Relaxed structures: Fm-3m Cu(111) on Fm-3m YH2(111)

9 cells of Cu(111) on 4 of YH2(111), with [01-1] along [10-1]; the film is strained by −3.0% and −3.0% in the plane and +1.8% along its normal. The learned potential PET-MAD placed the film on the substrate, for up to three pairs of terminations. DFT then relaxed up to 6 Å on each side of the interface, with the rest of the substrate held and the rest of the film rigid, and the same atoms of each slab alone.

The interface (Cu54H32Y16), relaxed in r2SCAN+rVV10:
102
Lattice="7.342 0 0 -3.671 6.3584 0 0 0 36" pbc="T T F"
H -0.007 2.123 6.557
H 3.664 2.123 6.557
H -1.843 5.302 6.557
H 1.828 5.302 6.557
Y 1.827 3.175 7.486
Y 5.498 3.175 7.486
Y -0.009 6.354 7.486
Y 3.662 6.354 7.486
H 1.821 1.056 8.167
H 5.492 1.056 8.167
H -0.014 4.236 8.167
H 3.657 4.236 8.167
H 1.827 3.178 9.681
H 5.498 3.178 9.681
H -0.009 6.357 9.681
H 3.662 6.357 9.681
Y 1.827 1.057 10.454
Y 5.498 1.057 10.454
Y -0.009 4.236 10.454
Y 3.662 4.236 10.454
H -0.008 2.118 11.197
H 3.663 2.118 11.197
H -1.843 5.298 11.197
H 1.827 5.298 11.197
H 1.836 1.056 12.714
H 5.495 1.056 12.713
H -0.005 4.246 12.713
H 3.665 4.239 12.707
Y -0.005 2.119 13.378
Y 3.667 2.138 13.402
Y -1.856 5.289 13.402
Y 1.847 5.289 13.403
H -0.003 0.013 14.208
H 3.668 0.001 14.245
H -1.827 3.172 14.208
H 1.822 3.172 14.209
H 0.005 2.117 15.656
H 3.675 2.196 15.664
H -1.9 5.258 15.66
H 1.905 5.26 15.667
H 1.861 1.048 16.104
H 5.49 1.046 16.121
H 0.006 4.26 16.098
Y 0.005 0.018 16.48
Y -1.813 3.167 16.478
Y 1.825 3.169 16.482
Y 0.002 6.356 16.518
H 3.679 4.239 16.98
Cu 3.715 4.246 18.802
Cu 0.046 2.127 18.909
Cu 1.297 0.015 19.059
Cu 6.14 0.016 19.076
Cu 2.501 2.1 19.07
Cu 4.935 2.1 19.071
Cu -1.157 4.266 19.058
Cu 1.251 4.265 19.073
Cu 3.722 0.008 19.25
Cu 0.045 0.725 21.143
Cu -1.174 2.835 21.142
Cu 1.262 2.833 21.144
Cu 3.715 2.849 21.126
Cu -2.413 4.951 21.12
Cu 2.5 4.952 21.131
Cu 2.484 0.721 21.238
Cu 4.946 0.723 21.245
Cu 0.043 4.948 21.242
Cu 2.497 3.542 23.243
Cu 4.943 3.543 23.242
Cu 3.721 5.661 23.242
Cu 1.267 1.426 23.269
Cu 3.719 1.432 23.284
Cu 6.174 1.426 23.27
Cu 0.049 3.535 23.27
Cu -1.183 5.657 23.283
Cu 1.281 5.656 23.285
Cu 1.276 0.008 25.362
Cu 3.723 0.008 25.362
Cu 6.171 0.008 25.362
Cu 0.052 2.127 25.362
Cu 2.5 2.127 25.362
Cu 4.947 2.127 25.362
Cu -1.171 4.247 25.362
Cu 1.276 4.247 25.362
Cu 3.723 4.247 25.362
Cu 0.056 0.707 27.428
Cu 2.504 0.707 27.428
Cu 4.951 0.707 27.428
Cu -1.167 2.827 27.428
Cu 1.28 2.827 27.428
Cu 3.727 2.827 27.428
Cu -2.391 4.946 27.428
Cu 0.056 4.946 27.428
Cu 2.504 4.946 27.428
Cu 1.28 1.414 29.499
Cu 3.728 1.414 29.499
Cu 6.175 1.414 29.499
Cu 0.057 3.534 29.499
Cu 2.504 3.534 29.499
Cu 4.951 3.534 29.499
Cu -1.167 5.653 29.499
Cu 1.28 5.653 29.499
Cu 3.728 5.653 29.499

The strained slab of Fm-3m Cu(111) alone (Cu54), relaxed in r2SCAN+rVV10:
54
Lattice="7.342 0 0 -3.671 6.3584 0 0 0 24" pbc="T T F"
Cu 1.275 0.016 6.762
Cu 3.723 0.016 6.762
Cu 6.17 0.016 6.762
Cu 0.052 2.135 6.762
Cu 2.499 2.135 6.762
Cu 4.947 2.135 6.762
Cu -1.172 4.255 6.762
Cu 1.275 4.255 6.762
Cu 3.723 4.255 6.762
Cu 0.049 0.724 8.847
Cu 2.496 0.724 8.848
Cu 4.944 0.724 8.847
Cu -1.175 2.843 8.847
Cu 1.273 2.843 8.847
Cu 3.72 2.843 8.847
Cu -2.398 4.963 8.848
Cu 0.049 4.963 8.848
Cu 2.496 4.963 8.847
Cu 1.271 1.431 10.94
Cu 3.718 1.431 10.941
Cu 6.165 1.431 10.94
Cu 0.047 3.551 10.941
Cu 2.494 3.551 10.941
Cu 4.942 3.551 10.941
Cu -1.177 5.67 10.941
Cu 1.271 5.67 10.941
Cu 3.718 5.67 10.941
Cu 1.28 0.014 13.035
Cu 3.727 0.014 13.035
Cu 6.175 0.014 13.035
Cu 0.056 2.133 13.035
Cu 2.503 2.133 13.035
Cu 4.951 2.133 13.035
Cu -1.168 4.253 13.035
Cu 1.28 4.253 13.035
Cu 3.727 4.253 13.035
Cu 0.06 0.713 15.101
Cu 2.508 0.713 15.101
Cu 4.955 0.713 15.101
Cu -1.163 2.833 15.101
Cu 1.284 2.833 15.101
Cu 3.731 2.833 15.101
Cu -2.387 4.952 15.101
Cu 0.06 4.952 15.101
Cu 2.508 4.952 15.101
Cu 1.284 1.42 17.173
Cu 3.732 1.42 17.173
Cu 6.179 1.42 17.173
Cu 0.061 3.54 17.173
Cu 2.508 3.54 17.173
Cu 4.955 3.54 17.173
Cu -1.163 5.659 17.173
Cu 1.284 5.659 17.173
Cu 3.732 5.659 17.173
